Relaxed point defects in Ag3VO4 (C2/c)

Each is one defect in a periodic cell, named by the atoms that it adds and removes. Nearby atoms may have rearranged, and its site needn't be the most stable one. Unless it was free, the lattice is the bulk crystal's, which may come from another functional.

One O vacancy (Ag24O31V8, charge +2), loosely relaxed in r2SCAN:
63
Lattice="0 9.9695 0 10.0841 0 -0.0192 4.4045 0 -9.2065" pbc="T T T"
Ag 4.443 0.008 -9.202
Ag 4.398 4.994 -9.153
Ag 6.361 2.264 -8.464
O 8.268 9.13 -8.497
Ag 11.437 9.688 -8.453
O 13.15 6.571 -8.371
Ag 11.39 4.765 -8.255
Ag 6.454 7.344 -8.291
O 13.153 1.574 -8.197
O 7.889 4.209 -8.193
O 9.759 1.267 -7.377
O 4.675 8.635 -7.263
V 8.421 0.162 -7.101
O 9.705 6.059 -7.127
O 4.785 3.431 -7.034
V 13.388 7.598 -6.982
O 6.927 1.041 -6.879
V 3.325 2.542 -6.762
V 8.272 5.156 -6.802
O 11.988 8.579 -6.693
O 12.097 3.639 -6.531
O 6.934 6.234 -6.463
O 8.701 9.185 -5.692
O 3.578 6.597 -5.573
Ag 5.364 9.749 -5.558
Ag 10.296 2.319 -5.545
Ag 10.299 7.294 -5.464
O 8.566 4.104 -5.42
Ag 5.233 4.648 -5.359
O 3.454 1.515 -5.32
Ag 7.301 2.524 -4.65
Ag 12.204 5.097 -4.626
Ag 7.196 7.463 -4.627
Ag 2.189 0.007 -4.513
Ag 9.177 0.24 -3.845
O 6.026 0.979 -3.837
Ag 4.234 7.726 -3.822
O 11.155 3.24 -3.687
Ag 9.186 5.267 -3.684
O 11.018 8.461 -3.718
O 5.729 5.701 -3.572
Ag 3.959 2.361 -3.384
O 7.449 8.717 -2.788
O 2.546 6.374 -2.597
V 6.171 9.874 -2.464
O 7.53 3.907 -2.418
V 1.164 2.321 -2.257
V 1.188 7.423 -2.309
V 6.044 4.757 -2.174
O 4.606 9.129 -2.229
O 9.89 1.317 -2.095
O 9.867 6.452 -2.032
O 4.674 3.66 -1.851
Ag 2.981 0.4 -1.135
O 6.579 0.816 -1.073
Ag 8.051 7.638 -0.977
O 1.246 3.383 -0.913
O 1.491 8.45 -0.939
Ag 3.082 5.311 -0.807
O 6.227 5.848 -0.836
Ag 8.123 2.725 -0.736
Ag 5.059 7.508 -0.058
Ag 4.991 2.448 -0.012

One O vacancy (Ag24O31V8, charge +1, atomic moments summing to 0.8 μB), relaxed in r2SCAN:
63
Lattice="0 9.9695 0 10.0841 0 -0.0192 4.4045 0 -9.2065" pbc="T T T"
Ag 9.425 2.471 -9.209
Ag 4.377 5.005 -9.136
Ag 6.386 2.247 -8.463
O 8.232 9.152 -8.499
O 13.143 6.58 -8.368
Ag 11.447 9.694 -8.431
Ag 11.392 4.777 -8.264
Ag 6.474 7.345 -8.298
O 13.14 1.59 -8.202
O 7.896 4.202 -8.196
O 9.763 1.267 -7.371
O 4.688 8.641 -7.288
V 8.421 0.165 -7.095
O 9.707 6.053 -7.132
O 4.791 3.449 -7.033
V 13.406 7.608 -6.986
O 6.954 1.059 -6.824
V 3.324 2.566 -6.776
V 8.276 5.147 -6.805
O 12 8.577 -6.679
O 12.09 3.661 -6.532
O 6.939 6.223 -6.467
O 8.724 9.164 -5.703
O 3.615 6.603 -5.587
Ag 5.32 9.781 -5.556
Ag 10.334 2.282 -5.525
Ag 10.314 7.277 -5.47
O 3.456 1.534 -5.36
O 8.571 4.085 -5.434
Ag 5.243 4.641 -5.348
Ag 7.29 2.513 -4.641
Ag 12.234 5.075 -4.629
Ag 7.186 7.487 -4.649
Ag 2.19 0.021 -4.514
Ag 9.189 0.229 -3.851
O 5.997 0.988 -3.803
Ag 4.223 7.732 -3.825
O 11.155 3.219 -3.671
Ag 9.207 5.244 -3.704
O 11.021 8.44 -3.727
O 5.744 5.719 -3.579
Ag 3.884 2.32 -3.319
O 7.458 8.723 -2.8
O 2.546 6.345 -2.62
V 6.174 9.866 -2.453
O 7.556 3.932 -2.425
V 1.186 7.393 -2.326
V 1.084 2.324 -2.208
V 6.069 4.784 -2.175
O 4.644 9.071 -2.193
O 9.804 1.308 -2.064
O 9.858 6.435 -2.049
O 4.724 3.685 -1.847
Ag 2.945 0.4 -1.248
O 6.575 0.805 -1.054
Ag 8.064 7.661 -0.977
O 1.491 8.413 -0.96
O 1.192 3.392 -0.867
Ag 3.07 5.289 -0.819
O 6.239 5.881 -0.837
Ag 8.11 2.739 -0.738
Ag 5.038 7.531 -0.068
Ag 0.043 0.013 -0.009

One Ag vacancy (Ag23O32V8, charge -1), loosely relaxed in r2SCAN:
63
Lattice="0 9.9695 0 10.0841 0 -0.0192 4.4045 0 -9.2065" pbc="T T T"
Ag 9.477 7.511 -9.2
Ag 6.414 2.289 -8.35
Ag 11.427 4.714 -8.378
Ag 6.365 7.3 -8.363
O 13.032 1.617 -8.265
O 8.079 4.172 -8.279
O 13.114 6.603 -8.289
O 8.064 9.163 -8.295
Ag 11.469 9.72 -8.342
O 9.736 1.197 -7.267
O 4.694 3.619 -7.27
O 9.744 6.187 -7.26
O 4.754 8.506 -7.103
V 8.347 0.203 -6.923
V 13.375 2.624 -6.942
V 8.35 5.198 -6.915
V 3.318 7.593 -6.878
O 6.96 1.192 -6.566
O 11.995 3.643 -6.609
O 6.952 6.186 -6.592
O 12.035 8.632 -6.576
O 8.632 9.13 -5.566
O 3.583 1.617 -5.535
Ag 10.316 2.294 -5.5
O 8.625 4.183 -5.54
Ag 5.278 4.709 -5.503
O 3.54 6.54 -5.51
Ag 10.322 7.258 -5.484
Ag 5.276 9.714 -5.444
Ag 7.257 2.497 -4.613
Ag 2.204 4.983 -4.608
Ag 7.236 7.468 -4.621
Ag 2.205 9.966 -4.606
Ag 9.217 0.251 -3.79
O 5.863 0.837 -3.668
Ag 4.172 2.707 -3.749
O 10.952 3.425 -3.725
Ag 9.215 5.257 -3.73
O 5.863 5.781 -3.692
Ag 4.175 7.671 -3.735
O 10.908 8.348 -3.697
O 2.457 1.335 -2.657
O 7.532 8.77 -2.671
O 7.54 3.783 -2.639
O 2.497 6.322 -2.624
V 11.171 2.372 -2.357
V 6.141 4.769 -2.316
V 1.117 7.342 -2.29
V 6.147 9.762 -2.313
O 9.737 1.46 -2.131
O 4.747 3.776 -1.971
O 9.799 6.346 -1.962
O 4.756 8.77 -1.971
O 6.411 5.796 -0.952
O 1.462 8.35 -0.967
Ag 3.021 0.245 -0.891
O 6.434 0.8 -0.941
Ag 8.127 2.666 -0.87
O 1.376 3.363 -0.945
Ag 3.065 5.252 -0.855
Ag 8.079 7.677 -0.884
Ag 5.017 2.454 -0.036
Ag 0.002 4.983 -0.003

One interstitial O atom (Ag24O33V8, charge -2), loosely relaxed in r2SCAN:
65
Lattice="0 9.9695 0 10.0841 0 -0.0192 4.4045 0 -9.2065" pbc="T T T"
Ag 9.416 2.452 -9.153
Ag 4.575 5.045 -9.009
Ag 6.475 2.316 -8.479
Ag 11.507 9.66 -8.476
O 13.097 6.604 -8.358
O 8.129 9.087 -8.436
O 7.426 4.464 -8.253
Ag 6.392 7.258 -8.268
O 13.088 1.655 -8.195
Ag 11.532 4.849 -8.126
O 9.868 1.061 -7.404
O 4.597 8.745 -7.379
O 9.69 3.804 -7.271
O 4.848 3.516 -7.152
O 9.464 6.395 -7.167
V 8.431 0.142 -7.067
V 13.373 7.669 -7.006
V 8.435 4.986 -6.917
O 7.042 1.141 -6.771
V 3.45 2.582 -6.769
O 11.951 8.607 -6.655
O 6.845 6.273 -6.458
O 12.294 3.67 -6.31
O 8.723 9.186 -5.654
Ag 10.297 2.303 -5.632
O 3.625 6.683 -5.622
Ag 5.441 9.696 -5.605
O 3.737 1.482 -5.454
Ag 5.404 4.735 -5.443
Ag 10.283 7.229 -5.414
O 8.09 4.317 -5.286
Ag 12.26 0.014 -4.695
Ag 7.196 7.438 -4.725
Ag 7.275 2.495 -4.588
Ag 2.296 4.965 -4.496
Ag 9.223 0.276 -3.858
Ag 4.26 7.751 -3.866
O 6.091 0.867 -3.804
Ag 4.261 2.689 -3.672
O 10.722 3.329 -3.749
Ag 9.109 5.281 -3.681
O 10.941 8.384 -3.685
O 5.624 5.717 -3.49
O 7.546 8.619 -2.855
O 2.421 1.4 -2.696
O 2.558 6.353 -2.749
V 6.264 9.756 -2.463
V 11.063 2.329 -2.39
O 7.507 3.919 -2.385
V 1.164 7.335 -2.32
O 4.766 8.937 -2.16
V 6.031 4.791 -2.117
O 9.714 1.273 -2.019
O 9.882 6.331 -1.983
O 4.704 3.677 -1.768
O 6.642 0.741 -1.088
Ag 3.091 0.274 -0.979
O 1.22 3.364 -1.02
Ag 8.089 7.616 -1.005
Ag 2.979 5.328 -0.941
O 1.479 8.318 -0.942
O 6.286 5.887 -0.81
Ag 8.099 2.789 -0.701
Ag 10.088 0.032 -0.109
Ag 5.021 7.492 -0.03

One interstitial Ag atom (Ag25O32V8, charge +1), relaxed in r2SCAN:
65
Lattice="0 9.9695 0 10.0841 0 -0.0192 4.4045 0 -9.2065" pbc="T T T"
Ag 9.467 2.489 -9.204
Ag 4.373 5.037 -9.109
Ag 11.725 0.076 -8.402
O 8.303 9.064 -8.378
O 13.296 1.764 -8.328
Ag 6.342 2.182 -8.342
Ag 11.403 4.703 -8.322
O 12.95 6.688 -8.302
Ag 6.494 7.217 -8.279
O 8.019 4.097 -8.131
Ag 10.258 7.832 -8.081
O 9.819 1.235 -7.313
O 4.717 8.598 -7.339
O 4.779 3.781 -7.204
V 8.486 0.144 -7
O 9.84 5.927 -6.951
V 13.365 7.699 -6.957
V 3.42 2.733 -6.883
V 8.323 5.081 -6.76
O 7.025 1.025 -6.719
O 12.041 8.785 -6.591
O 12.073 3.653 -6.539
O 7.007 6.201 -6.47
O 3.717 1.658 -5.565
O 3.521 6.656 -5.584
O 8.796 9.1 -5.635
Ag 5.332 9.752 -5.61
Ag 10.332 2.279 -5.494
O 8.5 4.072 -5.374
Ag 5.27 4.79 -5.383
Ag 10.372 7.121 -5.252
Ag 12.278 0.062 -4.637
Ag 7.274 2.479 -4.606
Ag 2.266 4.914 -4.56
Ag 7.267 7.477 -4.597
Ag 4.154 7.811 -3.91
Ag 9.271 0.191 -3.817
O 6.038 0.896 -3.835
Ag 4.212 2.695 -3.718
O 10.835 3.322 -3.65
Ag 9.205 5.174 -3.575
O 5.732 5.852 -3.571
O 10.998 8.297 -3.599
O 2.472 1.323 -2.675
O 7.536 8.746 -2.721
O 2.508 6.189 -2.607
O 7.496 3.94 -2.506
V 6.217 9.868 -2.44
V 11.133 2.253 -2.326
V 6.043 4.829 -2.214
V 1.174 7.253 -2.228
O 4.703 9.02 -2.232
O 9.771 1.212 -2
O 4.711 3.739 -1.894
O 9.829 6.34 -1.847
O 6.519 0.898 -1.082
Ag 4.343 7.168 -1
Ag 3.135 0.281 -0.882
Ag 8.208 2.811 -0.874
O 1.275 3.231 -0.892
Ag 8.037 7.725 -0.912
O 1.59 8.266 -0.885
Ag 2.843 4.94 -0.814
O 6.245 5.871 -0.834
Ag 0.1 9.916 -0.07

One interstitial V atom (Ag24O32V9, charge +5), loosely relaxed in r2SCAN:
65
Lattice="0 9.9695 0 10.0841 0 -0.0192 4.4045 0 -9.2065" pbc="T T T"
Ag 14.441 9.942 -9.183
Ag 11.665 4.951 -8.809
O 13.125 1.602 -8.517
Ag 6.289 2.258 -8.295
O 8.745 4.192 -8.29
Ag 6.272 7.227 -8.298
O 13.023 6.743 -8.222
Ag 11.361 9.665 -8.204
O 7.898 9.274 -8.079
O 4.452 3.714 -7.414
O 9.614 6.702 -7.271
V 13.22 2.633 -7.175
V 9.814 3.238 -7.153
O 11.538 3.549 -7.152
O 9.571 1.524 -7.077
V 8.47 5.495 -6.988
O 4.679 8.577 -7.049
V 13.311 7.661 -6.789
V 8.15 0.299 -6.748
O 6.915 6.052 -6.663
O 6.779 1.31 -6.431
O 11.98 8.741 -6.394
O 9.154 4.195 -5.81
O 3.26 1.718 -5.732
Ag 5.167 4.757 -5.675
O 3.42 6.529 -5.455
Ag 10.292 7.377 -5.368
O 8.499 9.298 -5.39
Ag 5.199 9.659 -5.32
Ag 10.929 1.595 -5.097
Ag 7.049 2.517 -4.575
Ag 7.352 7.519 -4.586
Ag 2.265 5.016 -4.482
Ag 2.547 9.631 -4.21
Ag 4.113 2.745 -3.967
O 5.977 5.888 -4.005
O 11.167 3.397 -3.721
Ag 9.443 5.065 -3.736
O 5.68 0.79 -3.558
Ag 4.227 7.499 -3.635
Ag 9.15 0.241 -3.519
O 10.793 8.33 -3.541
O 7.551 3.831 -2.9
O 2.639 1.321 -2.598
V 6.179 4.915 -2.597
O 7.466 8.804 -2.594
O 2.466 6.408 -2.427
V 1.307 2.4 -2.266
O 4.678 4.053 -2.289
V 6.043 9.722 -2.224
V 1.03 7.324 -2.15
O 9.958 1.475 -1.989
O 9.754 6.242 -1.912
O 4.671 8.696 -1.888
O 6.457 5.979 -1.287
Ag 8.075 2.641 -1.157
Ag 5.061 2.388 -0.927
O 1.648 3.384 -0.88
Ag 3.005 0.196 -0.793
O 6.341 0.708 -0.775
Ag 3.186 5.206 -0.773
Ag 8.148 7.799 -0.837
O 1.261 8.383 -0.781
Ag 0.042 5.016 -0.071
Ag 4.984 7.544 -0.057

One interstitial V atom (Ag24O32V9, charge +4, atomic moments summing to 0.9 μB), loosely relaxed in r2SCAN:
65
Lattice="0 9.9695 0 10.0841 0 -0.0192 4.4045 0 -9.2065" pbc="T T T"
Ag 14.441 9.942 -9.185
Ag 11.656 4.956 -8.803
O 13.123 1.603 -8.5
Ag 6.32 2.274 -8.308
O 8.744 4.182 -8.331
Ag 6.272 7.22 -8.302
O 13.025 6.755 -8.218
Ag 11.366 9.676 -8.198
O 7.886 9.257 -8.078
O 4.49 3.698 -7.411
O 9.646 6.634 -7.273
V 13.248 2.633 -7.158
V 9.895 3.198 -7.163
O 9.543 1.478 -7.08
O 11.619 3.592 -7.095
V 8.497 5.408 -7.016
O 4.69 8.576 -7.038
V 13.318 7.665 -6.782
V 8.131 0.29 -6.75
O 6.938 5.999 -6.712
O 6.763 1.312 -6.438
O 11.994 8.752 -6.381
O 9.133 4.208 -5.802
O 3.292 1.704 -5.722
Ag 5.176 4.762 -5.676
O 3.432 6.532 -5.455
Ag 10.28 7.386 -5.378
O 8.479 9.296 -5.385
Ag 5.195 9.67 -5.311
Ag 10.94 1.568 -5.115
Ag 7.067 2.53 -4.598
Ag 7.35 7.513 -4.614
Ag 2.25 5.01 -4.495
Ag 2.546 9.61 -4.191
Ag 4.117 2.748 -3.959
O 5.986 5.892 -4.008
O 11.168 3.373 -3.724
Ag 9.405 5.105 -3.74
Ag 4.254 7.501 -3.623
Ag 9.125 0.263 -3.523
O 5.668 0.805 -3.548
O 10.744 8.353 -3.536
O 7.525 3.813 -2.888
O 2.632 1.306 -2.6
V 6.173 4.917 -2.597
O 7.453 8.824 -2.588
O 2.436 6.426 -2.481
V 1.3 2.391 -2.274
O 4.664 4.074 -2.296
V 11.094 7.334 -2.179
V 6.034 9.739 -2.212
O 9.942 1.481 -1.988
O 9.748 6.25 -1.893
O 4.671 8.706 -1.862
O 6.461 5.98 -1.29
Ag 8.053 2.636 -1.141
Ag 5.01 2.411 -0.9
O 1.647 3.385 -0.897
Ag 2.998 0.194 -0.786
O 6.34 0.735 -0.774
Ag 3.167 5.259 -0.794
Ag 8.138 7.808 -0.836
O 1.268 8.385 -0.786
Ag 0.051 5.012 -0.064
Ag 5.015 7.556 -0.027

O in place of one Ag atom (Ag23O33V8, charge +1), relaxed in r2SCAN:
64
Lattice="0 9.9695 0 10.0841 0 -0.0192 4.4045 0 -9.2065" pbc="T T T"
Ag 4.402 0.035 -9.188
Ag 9.499 2.584 -9.183
Ag 4.459 4.956 -9.153
O 6.598 1.375 -8.519
O 8.348 8.975 -8.414
Ag 11.489 9.776 -8.374
O 13.15 1.656 -8.315
Ag 11.418 4.75 -8.318
Ag 6.354 7.237 -8.299
O 8.162 4.227 -8.244
O 13.011 6.65 -8.245
O 9.715 1.182 -7.305
O 6.811 0.959 -7.171
O 4.634 3.773 -7.224
O 4.649 8.574 -7.173
V 8.401 0.082 -7.061
O 9.801 6.095 -7.034
V 3.337 2.676 -6.916
V 13.305 7.644 -6.866
V 8.354 5.148 -6.827
O 11.973 3.591 -6.61
O 6.977 6.204 -6.526
O 11.951 8.713 -6.522
O 8.495 9.205 -5.584
O 3.639 1.659 -5.533
Ag 10.296 2.247 -5.541
O 8.531 4.075 -5.46
Ag 5.257 4.774 -5.453
O 3.469 6.615 -5.468
Ag 5.249 9.76 -5.494
Ag 10.314 7.245 -5.345
Ag 7.269 2.51 -4.65
Ag 12.243 0.058 -4.607
Ag 2.193 4.981 -4.567
Ag 7.222 7.466 -4.598
Ag 9.164 0.277 -3.768
O 6.027 0.946 -3.803
O 10.933 3.349 -3.808
Ag 4.148 2.746 -3.734
Ag 9.225 5.2 -3.667
O 5.811 5.848 -3.652
Ag 4.14 7.749 -3.733
O 10.835 8.365 -3.604
O 7.444 8.752 -2.681
O 2.455 1.253 -2.628
O 7.525 3.89 -2.564
O 2.497 6.392 -2.55
V 11.164 2.355 -2.385
V 6.16 9.894 -2.395
V 6.105 4.836 -2.276
V 1.087 7.345 -2.211
O 4.638 9.06 -2.116
O 9.74 1.403 -2.036
O 4.736 3.801 -1.971
O 9.822 6.291 -1.87
O 1.37 3.392 -1.088
O 6.476 0.881 -1.004
Ag 3.225 0.265 -0.873
Ag 8.14 2.772 -0.855
O 6.372 5.854 -0.886
Ag 8.109 7.727 -0.88
Ag 3.02 5.182 -0.829
O 1.371 8.37 -0.844
Ag 5.116 7.375 -0.033

O in place of one Ag atom (Ag23O33V8, charge -1), loosely relaxed in r2SCAN:
64
Lattice="0 9.9695 0 10.0841 0 -0.0192 4.4045 0 -9.2065" pbc="T T T"
Ag 4.637 4.898 -9.188
O 12.251 8.431 -8.574
O 8.203 4.129 -8.431
Ag 11.568 4.809 -8.41
O 13.522 6.477 -8.413
Ag 6.349 7.26 -8.428
O 13.069 1.652 -8.279
Ag 6.45 2.288 -8.284
O 7.987 9.201 -8.199
Ag 11.192 0.014 -7.907
O 9.78 6.2 -7.35
O 4.734 3.59 -7.197
O 4.785 8.617 -7.154
O 9.623 1.257 -7.094
V 8.408 5.157 -7.051
V 13.388 7.785 -7.108
V 13.387 2.631 -6.931
V 8.251 0.205 -6.808
O 6.979 6.087 -6.75
O 11.988 3.645 -6.646
O 6.889 1.223 -6.448
O 12.132 8.884 -6.3
O 8.663 4.133 -5.681
O 3.44 6.661 -5.739
Ag 10.405 7.327 -5.612
O 3.579 1.628 -5.52
Ag 5.255 4.836 -5.536
O 8.539 9.107 -5.467
Ag 10.361 2.299 -5.368
Ag 5.259 9.75 -5.396
Ag 12.321 5.037 -4.774
Ag 7.242 2.509 -4.565
Ag 7.249 7.498 -4.649
Ag 2.284 0.029 -4.387
Ag 9.235 5.24 -3.948
Ag 4.16 7.677 -3.877
Ag 4.226 2.766 -3.811
O 5.984 5.893 -3.773
Ag 9.175 0.239 -3.682
O 11.063 3.462 -3.678
O 10.862 8.379 -3.724
O 5.87 0.795 -3.549
O 2.538 6.347 -2.761
O 7.569 3.774 -2.684
O 2.553 1.362 -2.587
O 7.522 8.756 -2.47
V 6.213 4.842 -2.398
V 11.225 7.323 -2.417
V 1.163 2.393 -2.305
O 9.825 6.266 -2.198
V 6.105 9.717 -2.193
O 9.812 1.487 -2.089
O 4.778 3.915 -2.103
O 4.731 8.663 -1.976
Ag 3.109 5.273 -0.973
O 6.51 5.817 -1.019
Ag 8.491 7.473 -0.999
O 1.435 8.29 -1.025
Ag 8.101 2.64 -0.896
O 1.473 3.364 -0.901
Ag 3.016 0.211 -0.833
O 6.207 0.722 -0.759
Ag 5.034 2.492 -0.121
Ag 4.975 7.444 -0.046

O in place of one Ag atom (Ag23O33V8, charge -3), loosely relaxed in r2SCAN:
64
Lattice="0 9.9695 0 10.0841 0 -0.0192 4.4045 0 -9.2065" pbc="T T T"
Ag 9.477 7.45 -9.043
O 13.233 1.605 -8.417
Ag 11.467 4.741 -8.437
Ag 6.853 2.376 -8.308
O 8.32 4.096 -8.321
Ag 6.372 7.195 -8.3
Ag 11.477 9.8 -8.272
O 13.113 6.654 -8.167
O 8.045 8.992 -8.139
O 4.875 3.72 -7.422
O 9.797 0.923 -7.107
V 3.51 2.671 -7.083
O 9.882 6.1 -7.143
O 4.779 8.492 -6.986
V 8.474 5.068 -6.919
V 8.373 0.011 -6.78
O 12.168 3.596 -6.79
V 3.315 7.615 -6.746
O 7.046 6.023 -6.636
O 12.048 8.686 -6.451
O 7.039 1.059 -6.431
O 3.902 1.709 -5.723
Ag 10.479 2.195 -5.577
O 8.667 4.035 -5.566
Ag 5.332 4.785 -5.541
O 3.495 6.551 -5.385
O 8.619 8.912 -5.41
Ag 10.369 7.148 -5.333
Ag 5.322 9.722 -5.33
Ag 2.24 0.041 -4.676
Ag 7.27 2.483 -4.576
Ag 2.258 4.964 -4.593
Ag 7.272 7.47 -4.535
O 11.135 3.379 -3.967
Ag 4.194 2.82 -3.851
Ag 9.262 0.286 -3.807
Ag 9.476 4.965 -3.678
O 5.891 6.015 -3.742
O 5.879 0.883 -3.567
Ag 4.131 7.782 -3.622
O 10.817 8.337 -3.572
O 2.546 1.44 -3.086
O 7.491 3.93 -2.719
O 7.667 8.952 -2.472
O 9.605 1.837 -2.428
V 6.139 4.95 -2.38
O 2.515 6.523 -2.422
V 1.2 2.325 -2.255
O 4.73 4.016 -2.155
V 11.087 7.328 -2.204
V 6.233 9.884 -2.171
O 9.716 6.276 -1.951
O 4.927 8.755 -1.805
O 1.425 3.805 -1.412
Ag 3.178 9.907 -1.199
Ag 8.087 2.766 -0.956
O 6.447 5.913 -0.955
O 6.488 0.956 -0.858
O 1.515 1.286 -0.765
Ag 3.18 5.237 -0.811
Ag 8.114 7.735 -0.76
O 1.125 8.303 -0.762
Ag 10.071 4.96 -0.073
Ag 9.904 9.896 -0.058

O in place of one Ag atom (Ag23O33V8, charge -2, atomic moments summing to 0.9 μB), relaxed in r2SCAN:
64
Lattice="0 9.9695 0 10.0841 0 -0.0192 4.4045 0 -9.2065" pbc="T T T"
Ag 14.414 5.022 -9.224
Ag 9.46 7.475 -9.104
O 13.241 1.62 -8.4
Ag 11.444 4.736 -8.424
O 8.344 4.139 -8.326
Ag 6.421 7.205 -8.292
O 8.033 9.125 -8.325
Ag 11.468 9.799 -8.298
Ag 6.717 2.569 -8.185
O 13.112 6.661 -8.194
O 4.799 3.737 -7.326
O 9.885 6.155 -7.179
O 9.793 0.97 -7.133
V 3.446 2.664 -7.031
O 4.794 8.483 -7.007
V 8.364 0.055 -6.874
V 8.52 5.088 -6.915
O 12.096 3.582 -6.755
V 3.319 7.62 -6.769
O 7.072 6.007 -6.62
O 7.051 1.094 -6.454
O 12.063 8.704 -6.491
O 3.796 1.673 -5.67
O 8.792 4.032 -5.57
O 8.61 8.909 -5.55
Ag 10.509 2.151 -5.539
Ag 5.332 4.779 -5.491
O 3.48 6.558 -5.403
Ag 10.394 7.181 -5.364
Ag 5.331 9.729 -5.362
Ag 2.27 0.022 -4.637
Ag 7.31 2.509 -4.601
Ag 2.28 4.936 -4.555
Ag 7.265 7.471 -4.598
O 11.284 3.224 -3.867
Ag 9.236 0.231 -3.846
Ag 4.181 2.767 -3.813
Ag 9.473 4.988 -3.716
O 5.906 5.992 -3.731
O 5.906 0.906 -3.61
Ag 4.16 7.753 -3.647
O 10.852 8.352 -3.598
O 2.601 1.279 -2.851
O 7.512 3.91 -2.713
O 2.508 6.467 -2.474
O 7.62 8.894 -2.547
O 9.634 1.719 -2.362
V 6.148 4.925 -2.371
V 1.164 2.335 -2.222
O 4.734 3.993 -2.15
V 11.109 7.323 -2.235
V 6.227 9.881 -2.228
O 9.733 6.278 -2.011
O 4.838 8.842 -1.867
O 1.277 3.762 -1.281
Ag 3.179 0.094 -1.133
O 6.434 5.9 -0.953
O 6.521 0.923 -0.901
Ag 8.086 2.768 -0.937
Ag 3.156 5.216 -0.832
Ag 8.106 7.729 -0.801
O 1.169 8.284 -0.788
O 1.574 1.299 -0.631
Ag 9.917 9.869 -0.026

O in place of one V atom (Ag24O33V7, charge +1, atomic moments summing to 1.9 μB), loosely relaxed in r2SCAN:
64
Lattice="0 9.9695 0 10.0841 0 -0.0192 4.4045 0 -9.2065" pbc="T T T"
Ag 9.443 2.53 -9.195
Ag 9.438 7.452 -9.205
Ag 4.444 5.067 -9.085
O 13.092 1.126 -8.763
Ag 11.548 4.645 -8.394
Ag 6.263 2.303 -8.285
O 8.257 4.13 -8.307
Ag 6.45 7.253 -8.331
Ag 11.405 9.888 -8.262
O 12.988 6.697 -8.245
O 7.956 9.24 -8.248
O 5.068 3.924 -7.444
O 9.87 6.228 -7.319
O 4.69 8.617 -7.22
O 9.677 1.098 -7.063
V 8.509 5.181 -6.953
V 13.36 7.68 -6.878
V 8.218 0.204 -6.825
O 13.011 2.567 -6.733
O 7.093 6.142 -6.63
O 6.863 1.289 -6.509
O 11.989 3.499 -6.527
O 12.016 8.754 -6.498
O 3.219 1.906 -5.558
O 8.805 4.22 -5.553
Ag 5.445 4.77 -5.639
O 3.582 6.6 -5.529
Ag 10.296 7.264 -5.476
O 8.402 9.094 -5.477
Ag 5.16 9.756 -5.469
Ag 10.284 2.243 -5.381
Ag 2.26 5.027 -4.658
Ag 7.234 2.513 -4.607
Ag 12.247 9.943 -4.571
Ag 7.224 7.461 -4.533
Ag 4.192 2.874 -3.932
Ag 9.14 0.216 -3.751
O 5.994 5.758 -3.808
O 11.07 3.435 -3.724
Ag 9.27 5.228 -3.678
Ag 4.204 7.645 -3.727
O 5.643 0.82 -3.649
O 10.807 8.268 -3.633
O 2.639 1.307 -2.752
O 7.595 3.694 -2.664
O 2.475 6.315 -2.603
O 7.453 8.938 -2.532
V 1.262 2.342 -2.386
V 6.224 4.761 -2.388
V 5.97 9.803 -2.263
O 9.954 1.348 -2.152
V 1.079 7.268 -2.243
O 4.789 3.837 -2.119
O 4.675 8.677 -1.902
O 9.818 6.232 -1.823
O 1.537 3.27 -0.961
O 6.498 5.752 -1.018
Ag 3.079 0.325 -0.863
O 6.11 0.832 -0.856
Ag 8.152 2.575 -0.937
Ag 3.117 5.193 -0.869
Ag 8.016 7.736 -0.853
O 1.436 8.335 -0.912
Ag 10.12 9.822 -0.253

O in place of one V atom (Ag24O33V7, charge +3, atomic moments summing to 1.8 μB), loosely relaxed in r2SCAN:
64
Lattice="0 9.9695 0 10.0841 0 -0.0192 4.4045 0 -9.2065" pbc="T T T"
Ag 9.398 2.515 -9.209
Ag 9.49 7.459 -9.194
Ag 4.534 5.126 -9.129
O 13.096 1.129 -8.803
Ag 11.574 4.569 -8.404
Ag 6.224 2.341 -8.289
O 8.257 4.14 -8.333
Ag 6.481 7.266 -8.343
O 13.057 6.657 -8.231
O 7.909 9.259 -8.242
Ag 11.409 9.902 -8.234
O 5.036 3.987 -7.475
O 9.862 6.244 -7.341
O 9.659 1.093 -7.065
O 4.725 8.565 -7.132
V 8.505 5.185 -6.975
V 8.184 0.219 -6.82
V 3.291 7.645 -6.831
O 13.052 2.558 -6.709
O 7.061 6.13 -6.657
O 6.834 1.326 -6.517
O 12.011 3.467 -6.542
O 12.036 8.757 -6.519
O 8.815 4.233 -5.576
Ag 5.446 4.783 -5.642
O 3.217 1.895 -5.529
O 3.551 6.58 -5.475
Ag 10.293 7.28 -5.489
O 8.368 9.118 -5.464
Ag 10.278 2.246 -5.404
Ag 5.207 9.721 -5.411
Ag 7.219 2.523 -4.647
Ag 2.269 5.025 -4.646
Ag 12.219 9.959 -4.586
Ag 7.224 7.458 -4.539
Ag 4.174 2.859 -3.92
Ag 9.112 0.242 -3.758
O 11.106 3.455 -3.783
O 6.022 5.747 -3.803
Ag 9.261 5.236 -3.701
Ag 4.222 7.658 -3.674
O 5.627 0.814 -3.608
O 10.808 8.288 -3.643
O 2.553 1.304 -2.719
O 7.579 3.625 -2.705
O 2.478 6.32 -2.631
O 7.454 8.934 -2.515
V 1.215 2.396 -2.393
V 6.24 4.728 -2.398
V 1.085 7.277 -2.263
O 9.856 1.464 -2.203
V 5.993 9.813 -2.224
O 4.788 3.823 -2.144
O 9.838 6.211 -1.846
O 4.698 8.699 -1.827
Ag 8.118 2.46 -1.024
O 6.562 5.651 -0.986
Ag 3.045 0.335 -0.852
O 1.456 3.322 -0.95
Ag 3.162 5.224 -0.896
O 1.436 8.319 -0.902
O 6.192 0.877 -0.821
Ag 8.029 7.706 -0.837
Ag 10.141 9.768 -0.168
